Relaxed structures from a DFT study of F on O's site in amorphous In-Ga-Zn oxide (In:Ga:Zn = 1:3:2)

They can include metastable forms and reference structures, such as a clean host or a free molecule. Learned potentials proposed many of the starting structures, and made any amorphous part.

A periodic cell (FGa36In12O95Zn24, charge +1), relaxed in r2SCAN:
168
Lattice="12.8171 0 0 0 12.8171 0 0 0 12.8171" pbc="T T T"
O 0.025 0.486 0.049
O 2.825 3.366 0.02
Ga 3.296 10.2 0.144
O 12.504 10.802 0.37
O 2.967 12.005 0.398
O 4.949 9.392 0.518
O 11.747 6.626 0.649
Ga 0.017 5.144 0.665
Ga 2.896 5.106 0.75
Ga 9.7 0.61 0.918
O 6.34 6.857 0.878
Zn 4.531 7.539 0.927
O 12.558 3.282 0.993
O 6.02 12.21 0.993
In 0.276 8.922 1.112
Ga 9.39 9.109 1.162
Ga 4.282 2.693 1.281
O 9.093 7.318 1.589
O 2.352 9.491 1.588
Zn 6.236 10.316 1.572
O 8.291 1.385 1.702
Zn 7.544 3.545 1.67
Ga 12.542 12.164 1.674
F 9.541 3.885 1.796
O 1.43 5.475 1.773
O 4.26 4.507 1.857
O 11.05 9.167 1.988
O 8.107 10.082 2.022
Zn 2.718 0.049 2.103
Ga 6.668 0.702 2.087
O 10.812 12.687 2.227
O 5.984 2.473 2.316
Ga 7.471 6.878 2.322
O 3.724 6.981 2.545
O 0.797 0.614 2.607
O 3.465 1.712 2.613
Ga 0.188 2.348 2.567
In 10.985 7.003 2.589
O 7.387 5.133 2.942
O 0.368 7.811 2.9
O 11.694 5.107 2.998
O 4.984 10.421 3.105
Ga 3.167 10.146 3.204
O 0.107 10.983 3.179
Ga 10.501 3.814 3.336
Ga 2.134 7.481 3.299
O 11.329 2.212 3.425
Ga 4.148 5.424 3.542
Zn 0.665 5.126 3.685
O 6.108 0.372 3.82
O 1.078 3.27 3.841
O 7.31 8.057 3.756
O 2.72 11.833 3.775
Ga 8.227 9.678 3.864
Ga 10.841 0.494 4.004
In 11.503 9.705 4.042
Ga 5.636 2.196 4.259
O 2.313 5.927 4.435
O 10.454 7.807 4.386
O 2.628 8.885 4.382
Ga 5.579 11.521 4.442
In 2.756 2.361 4.535
O 4.357 3.701 4.545
Ga 0.939 12.106 4.505
O 9.695 10.558 4.592
Ga 7.736 4.701 4.661
O 9.564 4.108 4.866
O 7.184 10.783 4.896
O 9.341 0.676 5.024
O 7.123 2.988 5.043
O 5.044 6.182 4.976
O 12.095 12.738 5.193
Zn 6.451 7.459 5.368
O 1.748 0.868 5.493
O 12.771 5.766 5.725
O 4.65 1.417 5.854
Zn 11.575 7.412 5.859
O 12.411 9.173 5.882
O 7.521 5.877 6.003
Zn 1.594 9.222 5.958
O 4.735 11.254 6.035
In 8.957 2.403 6.1
In 8.658 11.802 6.052
Ga 1.738 5.994 6.234
O 1.394 11.139 6.185
In 3.134 12.421 6.427
In 4.686 4.882 6.523
Zn 12.798 1.08 6.721
O 2.575 4.463 6.888
In 11.588 4.578 6.949
O 2.139 7.612 6.993
O 6.47 8.415 7.022
O 11.431 2.462 7.114
O 7.672 1.129 7.206
Ga 5.866 1.776 7.213
Zn 5.709 10.149 7.25
Zn 8.891 5.815 7.256
Zn 12.335 10.601 7.281
O 10.673 6.614 7.441
O 5.81 3.588 7.599
O 9.45 3.883 7.613
O 10.249 11.209 7.63
O 7.454 11.032 7.678
O 1.394 1.768 8.066
O 4.599 6.344 8.2
Ga 1.713 3.549 8.323
O 12.579 12.473 8.288
Ga 3.307 7.782 8.416
O 0.174 4.571 8.493
O 3.062 12.292 8.508
O 4.031 9.497 8.563
Ga 8.86 10.326 8.589
In 6.465 7.248 8.652
O 12.313 9.127 8.732
Ga 10.449 2.737 8.775
O 5.642 1.091 8.893
Ga 11.011 7.871 8.871
O 7.884 5.753 8.952
Ga 1.389 0.177 9.133
Zn 6.843 4.083 9.119
Ga 10.867 12.258 9.148
O 9.961 1.061 9.23
O 9.249 8.639 9.17
In 7.72 0.696 9.356
Zn 4.059 0.733 9.77
O 2.792 3.785 9.807
O 2.594 6.867 9.842
Ga 3.36 10.766 9.848
O 8.887 11.641 9.919
Zn 3.928 5.374 10.012
Zn 9.493 5.567 10.064
O 7.71 2.692 10.169
O 11.223 6.615 10.209
O 10.471 3.874 10.265
Zn 12.419 4.806 10.344
O 1.561 11.332 10.325
Zn 0.262 9.845 10.374
O 11.564 11.232 10.522
O 2.32 1.081 10.676
O 5.626 4.71 10.705
O 6.339 7.66 10.654
O 4.584 11.923 10.819
O 0.2 2.878 11.014
Zn 8.34 8.466 10.997
Ga 2.052 2.871 11.236
O 3.461 9.501 11.252
O 7.119 0.241 11.402
Zn 5.452 9.205 11.416
Zn 6.22 2.934 11.532
Ga 1.787 7.068 11.471
Zn 9.078 3.04 11.588
O 8.826 6.633 11.561
Ga 8.091 11.533 11.608
O 7.285 9.935 11.728
O 0.79 5.466 11.776
In 6.886 5.914 11.947
O 0.724 8.529 11.857
Zn 10.696 7.191 12.019
Zn 1.544 12.507 11.97
Ga 5.409 0.009 12.183
O 10.058 9.158 12.222
Ga 10.97 10.831 12.159
Ga 12.128 2.099 12.395
O 10.306 1.844 12.486
O 3.298 6.548 12.496
O 5.036 1.812 12.551
O 7.592 3.959 12.598
O 9.521 11.832 12.764

A periodic cell (FGa36In12O95Zn24, charge +1), relaxed in HSE06:
168
Lattice="12.8171 0 0 0 12.8171 0 0 0 12.8171" pbc="T T T"
O 2.825 3.366 0.026
O 0.018 0.485 0.052
Ga 3.319 10.212 0.149
O 12.479 10.82 0.378
O 2.949 11.999 0.406
O 4.96 9.386 0.518
O 11.666 6.504 0.639
Ga 0.024 5.118 0.653
Ga 2.89 5.101 0.762
Ga 9.688 0.614 0.913
O 6.346 6.855 0.868
Zn 4.537 7.532 0.941
O 12.551 3.269 1.008
O 6.017 12.228 0.987
In 0.305 8.979 1.126
Ga 9.401 9.099 1.164
Ga 4.276 2.691 1.285
O 9.095 7.323 1.599
O 2.371 9.504 1.588
Zn 6.233 10.337 1.568
O 8.279 1.379 1.697
Zn 7.542 3.553 1.663
Ga 12.519 12.177 1.681
F 9.549 3.873 1.798
O 1.418 5.442 1.779
O 4.243 4.496 1.871
O 11.066 9.145 1.974
O 8.11 10.072 2.007
Zn 2.699 0.042 2.108
Ga 6.655 0.717 2.086
O 10.796 12.709 2.234
O 5.976 2.48 2.317
Ga 7.472 6.88 2.314
O 0.783 0.613 2.605
O 3.468 1.697 2.61
Ga 0.178 2.344 2.577
O 3.721 6.963 2.554
In 11.001 6.985 2.563
O 0.386 7.798 2.843
O 7.383 5.14 2.926
O 11.681 5.111 3.072
O 4.979 10.439 3.106
Ga 3.171 10.141 3.209
O 0.074 10.985 3.185
Ga 10.492 3.812 3.343
Ga 2.133 7.47 3.292
O 11.328 2.218 3.439
Ga 4.127 5.405 3.553
Zn 0.669 5.101 3.693
O 7.297 8.06 3.745
O 6.085 0.384 3.81
O 1.081 3.248 3.846
Ga 8.208 9.677 3.843
O 2.694 11.816 3.77
Ga 10.845 0.512 4.016
In 11.492 9.68 4.033
Ga 5.608 2.194 4.262
O 2.307 5.93 4.442
O 10.489 7.788 4.357
O 2.616 8.876 4.369
Ga 5.577 11.537 4.44
In 2.745 2.325 4.518
Ga 0.928 12.088 4.516
O 4.317 3.677 4.552
Ga 7.709 4.701 4.641
O 9.688 10.515 4.587
O 9.505 4.061 4.836
O 7.194 10.818 4.854
O 7.075 3.002 5.048
O 5.058 6.131 4.975
O 9.358 0.668 5.063
O 12.105 12.757 5.194
Zn 6.446 7.443 5.361
O 1.766 0.845 5.498
O 12.787 5.761 5.756
Zn 11.578 7.395 5.847
O 4.652 1.404 5.864
O 12.408 9.165 5.866
O 7.55 5.891 5.97
Zn 1.59 9.209 5.953
O 4.732 11.254 6.027
In 8.688 11.766 6.027
In 8.889 2.406 6.081
Ga 1.748 6.001 6.245
O 1.39 11.128 6.189
In 3.128 12.4 6.437
In 4.668 4.87 6.53
Zn 0.005 1.092 6.734
O 2.585 4.483 6.909
In 11.639 4.593 7.006
O 2.152 7.614 7.002
O 6.427 8.391 7.022
O 7.653 1.159 7.227
Ga 5.848 1.782 7.225
O 11.519 2.507 7.183
Zn 8.905 5.782 7.23
Zn 5.717 10.143 7.235
Zn 12.334 10.587 7.281
O 10.685 6.604 7.444
O 5.796 3.595 7.603
O 9.469 3.856 7.575
O 7.495 10.988 7.615
O 10.275 11.216 7.629
O 1.44 1.777 8.07
O 4.595 6.343 8.205
Ga 1.735 3.554 8.338
O 12.593 12.494 8.305
Ga 3.312 7.788 8.428
O 0.228 4.61 8.522
O 3.062 12.291 8.509
In 6.46 7.229 8.643
O 4.023 9.504 8.576
Ga 8.884 10.339 8.58
O 12.323 9.122 8.732
Ga 10.454 2.734 8.763
O 5.644 1.11 8.909
O 7.89 5.754 8.921
Ga 11.018 7.872 8.866
Ga 1.4 0.189 9.137
Zn 6.84 4.09 9.119
Ga 10.881 12.273 9.14
O 9.964 1.064 9.222
O 9.271 8.658 9.161
In 7.724 0.733 9.36
Zn 4.054 0.73 9.768
O 2.805 3.783 9.826
O 2.614 6.893 9.87
Ga 3.359 10.771 9.858
O 8.86 11.663 9.889
Zn 3.928 5.38 10.013
Zn 9.495 5.581 10.046
O 7.717 2.708 10.173
O 10.47 3.882 10.241
O 11.22 6.625 10.205
O 1.563 11.334 10.325
Zn 12.424 4.814 10.354
Zn 0.26 9.849 10.376
O 11.54 11.224 10.515
O 6.348 7.663 10.632
O 2.307 1.086 10.679
O 5.64 4.732 10.707
O 4.574 11.941 10.834
O 0.201 2.89 11.044
Zn 8.342 8.472 10.975
Ga 2.051 2.874 11.245
O 3.473 9.518 11.262
O 7.124 0.248 11.393
Zn 5.461 9.202 11.413
Zn 6.226 2.96 11.539
O 8.815 6.638 11.541
Ga 1.791 7.074 11.49
Zn 9.09 3.057 11.588
Ga 8.093 11.541 11.584
O 7.288 9.948 11.693
O 0.8 5.476 11.783
In 6.893 5.927 11.942
O 0.718 8.527 11.885
Zn 10.686 7.185 12.018
Zn 1.544 12.511 11.972
Ga 5.424 0.03 12.177
O 10.056 9.159 12.226
Ga 10.958 10.832 12.156
Ga 12.124 2.095 12.408
O 10.305 1.845 12.489
O 3.288 6.548 12.523
O 5.043 1.827 12.552
O 7.6 3.978 12.594
O 9.516 11.843 12.747

A periodic cell (FGa36In12O95Zn24, charge -1), relaxed in r2SCAN:
168
Lattice="12.8171 0 0 0 12.8171 0 0 0 12.8171" pbc="T T T"
O 0.06 0.413 0.036
Ga 3.25 10.162 0.141
O 12.469 10.737 0.386
O 2.977 11.988 0.389
O 4.906 9.359 0.531
Ga 2.734 5.065 0.747
Ga 12.578 5.132 0.689
O 11.897 6.965 0.695
Ga 9.724 0.577 0.89
O 6.319 6.892 0.889
Zn 4.475 7.483 0.905
O 12.755 3.178 1.009
O 5.979 12.207 0.983
In 0.205 8.823 1.087
Ga 9.368 9.096 1.168
Ga 4.333 2.755 1.297
O 8.279 1.32 1.62
O 9.069 7.295 1.591
O 2.298 9.479 1.587
Zn 6.199 10.312 1.562
O 1.28 5.516 1.738
Ga 12.559 12.127 1.665
Zn 7.984 3.527 1.821
O 4.128 4.541 1.887
Ga 6.623 0.755 2.028
O 10.977 9.209 2.047
O 8.069 10.072 2.011
Zn 2.715 0.078 2.079
O 10.831 12.68 2.211
O 6.043 2.55 2.314
Ga 7.434 6.9 2.351
O 0.788 0.602 2.638
O 3.466 1.742 2.581
Ga 0.153 2.347 2.637
O 3.697 7.034 2.57
In 10.955 6.998 2.622
O 11.565 5.007 2.692
Ga 10.156 3.748 3.004
O 7.285 5.206 3.025
O 0.314 7.862 3.012
O 4.965 10.422 3.1
Ga 3.144 10.139 3.187
O 0.111 10.983 3.191
Ga 2.086 7.491 3.315
O 11.276 2.274 3.425
Zn 0.521 5.116 3.606
Ga 4.114 5.47 3.562
O 2.732 11.842 3.746
O 6.084 0.41 3.771
O 7.285 8.095 3.777
O 1.046 3.291 3.906
Ga 8.212 9.704 3.861
Ga 10.854 0.546 3.97
In 11.509 9.696 4.049
Ga 5.71 2.259 4.245
O 2.252 5.896 4.38
O 10.432 7.786 4.415
O 2.622 8.895 4.393
Ga 5.565 11.564 4.4
In 2.781 2.41 4.5
Ga 0.947 12.144 4.468
O 4.397 3.733 4.557
O 9.687 10.522 4.631
Ga 7.883 4.72 4.665
O 9.737 4.19 4.916
O 7.177 10.847 4.858
O 9.334 0.659 4.973
O 4.916 6.261 5.047
O 7.211 3.011 5.05
O 12.106 12.773 5.167
Zn 6.428 7.429 5.364
O 1.789 0.9 5.462
O 12.725 5.767 5.636
O 4.726 1.448 5.848
Zn 11.557 7.435 5.892
O 12.405 9.189 5.901
O 7.502 5.874 6.005
Zn 1.588 9.239 5.962
O 4.742 11.273 6.007
In 8.664 11.819 6.042
In 9.06 2.406 6.058
Ga 1.698 5.977 6.169
O 1.402 11.165 6.162
In 3.146 12.443 6.395
In 4.68 4.888 6.549
Zn 12.786 1.082 6.696
In 11.464 4.538 6.75
O 2.539 4.474 6.875
O 11.334 2.399 7.011
O 2.098 7.583 6.975
O 6.441 8.395 7.029
O 7.75 1.158 7.22
Ga 5.945 1.805 7.197
Zn 5.718 10.142 7.185
Zn 8.863 5.83 7.275
Zn 12.329 10.608 7.292
O 10.641 6.645 7.445
O 5.824 3.61 7.627
O 9.435 3.897 7.609
O 7.461 11.003 7.63
O 10.253 11.226 7.636
O 1.349 1.782 8.041
O 4.581 6.334 8.239
Ga 1.626 3.58 8.295
O 12.587 12.466 8.282
O 0.013 4.487 8.411
Ga 3.261 7.753 8.412
O 3.967 9.486 8.525
O 3.08 12.325 8.474
Ga 8.856 10.345 8.584
Ga 10.474 2.748 8.73
In 6.438 7.254 8.68
O 12.308 9.129 8.73
O 5.703 1.131 8.886
Ga 10.998 7.877 8.887
O 7.853 5.756 8.963
Ga 1.402 0.196 9.108
O 10.009 1.077 9.249
Zn 6.824 4.071 9.19
O 9.237 8.665 9.179
Ga 10.88 12.263 9.157
In 7.779 0.786 9.397
Zn 4.099 0.757 9.72
O 2.727 3.822 9.771
O 2.568 6.842 9.848
Ga 3.365 10.773 9.82
O 8.868 11.669 9.905
Zn 9.494 5.572 10.03
Zn 3.927 5.361 10.07
O 10.48 3.882 10.182
O 11.197 6.635 10.223
O 7.784 2.751 10.257
O 1.571 11.347 10.287
Zn 12.36 4.764 10.351
Zn 0.276 9.84 10.37
O 11.556 11.21 10.521
O 2.358 1.093 10.639
O 6.32 7.645 10.683
O 5.633 4.681 10.785
O 4.58 11.955 10.779
O 0.2 2.814 10.991
Zn 8.352 8.473 11.012
Ga 2.042 2.879 11.211
O 3.488 9.531 11.232
O 7.105 0.252 11.404
Zn 5.444 9.191 11.438
O 8.802 6.63 11.541
Ga 1.716 7.014 11.466
Ga 8.075 11.541 11.594
Zn 6.383 2.908 11.675
Zn 9.27 3.226 11.697
O 7.26 9.947 11.705
O 0.708 5.451 11.795
O 0.806 8.574 11.816
Zn 1.59 12.513 11.935
In 6.899 5.895 12.004
Zn 10.65 7.028 12.097
Ga 5.385 0.011 12.173
O 10.011 9.142 12.228
Ga 10.956 10.784 12.155
Ga 12.195 2.073 12.443
O 10.368 1.835 12.519
O 3.234 6.502 12.501
O 5.092 1.822 12.598
F 10.906 4.733 12.615
O 7.712 3.987 12.727
O 9.518 11.816 12.735
O 2.863 3.365 12.785

A periodic cell (FGa36In12O95Zn24, charge -1), relaxed in HSE06:
168
Lattice="12.8171 0 0 0 12.8171 0 0 0 12.8171" pbc="T T T"
O 0.059 0.411 0.049
Ga 3.256 10.152 0.173
O 12.446 10.735 0.403
O 2.959 11.964 0.413
O 4.908 9.341 0.553
Ga 12.566 5.13 0.705
O 11.886 6.969 0.696
Ga 2.722 5.049 0.76
Ga 9.725 0.591 0.882
O 6.314 6.872 0.88
Zn 4.47 7.461 0.925
O 12.761 3.171 1.017
O 5.982 12.226 0.963
In 0.197 8.824 1.088
Ga 9.363 9.104 1.178
Ga 4.326 2.747 1.309
Zn 6.195 10.336 1.544
O 8.271 1.342 1.571
O 9.063 7.309 1.594
O 2.298 9.465 1.608
O 1.272 5.508 1.745
Ga 12.542 12.126 1.673
Zn 7.998 3.548 1.804
O 4.103 4.522 1.903
Ga 6.624 0.784 1.992
O 10.971 9.205 2.049
O 8.061 10.073 2.023
Zn 2.711 0.05 2.099
O 10.825 12.711 2.215
O 6.035 2.559 2.321
Ga 7.431 6.896 2.337
O 0.789 0.585 2.644
O 3.485 1.705 2.582
Ga 0.189 2.336 2.632
O 3.687 7.01 2.587
In 10.951 6.994 2.605
O 11.574 5.016 2.687
Ga 10.181 3.745 3.001
O 7.317 5.209 3.012
O 0.313 7.873 2.998
O 4.961 10.453 3.09
Ga 3.15 10.114 3.203
O 0.065 10.995 3.212
Ga 2.075 7.479 3.312
O 11.319 2.292 3.427
Zn 0.527 5.068 3.606
Ga 4.079 5.444 3.582
O 6.158 0.417 3.742
O 7.255 8.088 3.762
O 2.708 11.804 3.758
O 1.11 3.256 3.892
Ga 8.176 9.686 3.86
Ga 10.886 0.581 3.968
In 11.504 9.666 4.042
Ga 5.748 2.272 4.249
O 2.227 5.892 4.385
O 10.432 7.767 4.391
O 2.623 8.871 4.4
Ga 5.574 11.616 4.356
In 2.822 2.344 4.506
Ga 0.937 12.134 4.476
O 4.377 3.724 4.562
Ga 7.931 4.718 4.639
O 9.669 10.483 4.608
O 9.769 4.174 4.922
O 7.147 10.809 4.911
O 9.373 0.669 4.987
O 7.252 3.023 5.032
O 4.894 6.229 5.064
O 12.125 12.812 5.174
Zn 6.417 7.377 5.35
O 1.846 0.85 5.487
O 12.696 5.72 5.633
O 4.807 1.468 5.803
Zn 11.542 7.407 5.875
O 12.378 9.167 5.89
O 7.557 5.887 5.952
Zn 1.562 9.183 5.96
O 4.77 11.306 5.969
In 8.777 11.803 5.999
In 9.074 2.425 6.065
Ga 1.658 5.941 6.164
O 1.362 11.118 6.165
In 3.106 12.317 6.423
In 4.628 4.878 6.562
Zn 12.785 1.092 6.725
In 11.449 4.534 6.774
Zn 6.034 10.192 6.842
O 2.518 4.468 6.89
O 11.315 2.405 7.032
O 2.018 7.531 6.983
O 6.451 8.376 7.012
Ga 5.965 1.834 7.19
O 7.777 1.24 7.251
Zn 8.854 5.866 7.274
Zn 12.35 10.588 7.304
O 10.645 6.662 7.452
O 5.809 3.636 7.623
O 9.455 3.933 7.614
O 7.616 11.037 7.566
O 10.336 11.249 7.644
O 1.344 1.799 8.048
O 4.527 6.348 8.244
Ga 1.613 3.586 8.312
O 12.614 12.494 8.315
O 0 4.486 8.421
Ga 3.144 7.729 8.441
O 3.718 9.457 8.547
O 3.057 12.322 8.481
Ga 8.95 10.377 8.592
Ga 10.458 2.764 8.743
In 6.36 7.273 8.677
O 12.335 9.123 8.739
O 5.713 1.13 8.862
O 7.821 5.807 8.941
Ga 11.02 7.881 8.888
Ga 1.413 0.227 9.13
Zn 6.823 4.101 9.181
O 9.281 8.699 9.186
Ga 10.923 12.301 9.17
O 10.022 1.092 9.273
In 7.785 0.818 9.393
Zn 4.116 0.713 9.693
O 2.719 3.811 9.779
Ga 3.311 10.739 9.843
O 2.511 6.79 9.876
O 8.859 11.696 9.893
Zn 9.477 5.599 10.01
Zn 3.908 5.354 10.074
O 7.776 2.771 10.248
O 10.461 3.903 10.184
O 11.188 6.645 10.225
O 1.554 11.36 10.315
Zn 12.347 4.764 10.362
Zn 0.276 9.845 10.386
O 11.531 11.201 10.525
O 2.364 1.093 10.643
O 6.319 7.676 10.666
O 5.636 4.711 10.782
O 4.558 11.946 10.793
O 0.203 2.805 11.002
Zn 8.346 8.491 10.993
Ga 2.042 2.87 11.217
O 3.487 9.533 11.274
O 7.098 0.257 11.377
O 8.787 6.646 11.529
Ga 1.693 6.997 11.498
Zn 5.445 9.212 11.455
Ga 8.076 11.558 11.578
Zn 6.38 2.938 11.673
Zn 9.273 3.236 11.704
O 7.264 9.969 11.704
O 0.682 5.444 11.819
O 0.796 8.566 11.836
In 6.899 5.913 11.99
Zn 1.601 12.518 11.952
Zn 10.639 7.042 12.095
Ga 5.388 0.026 12.153
O 9.998 9.156 12.242
Ga 10.944 10.79 12.164
O 10.378 1.838 12.515
Ga 12.201 2.07 12.453
O 3.212 6.49 12.525
O 5.106 1.832 12.606
F 10.895 4.73 12.64
O 7.712 4.013 12.713
O 9.512 11.831 12.729
O 2.857 3.355 12.791
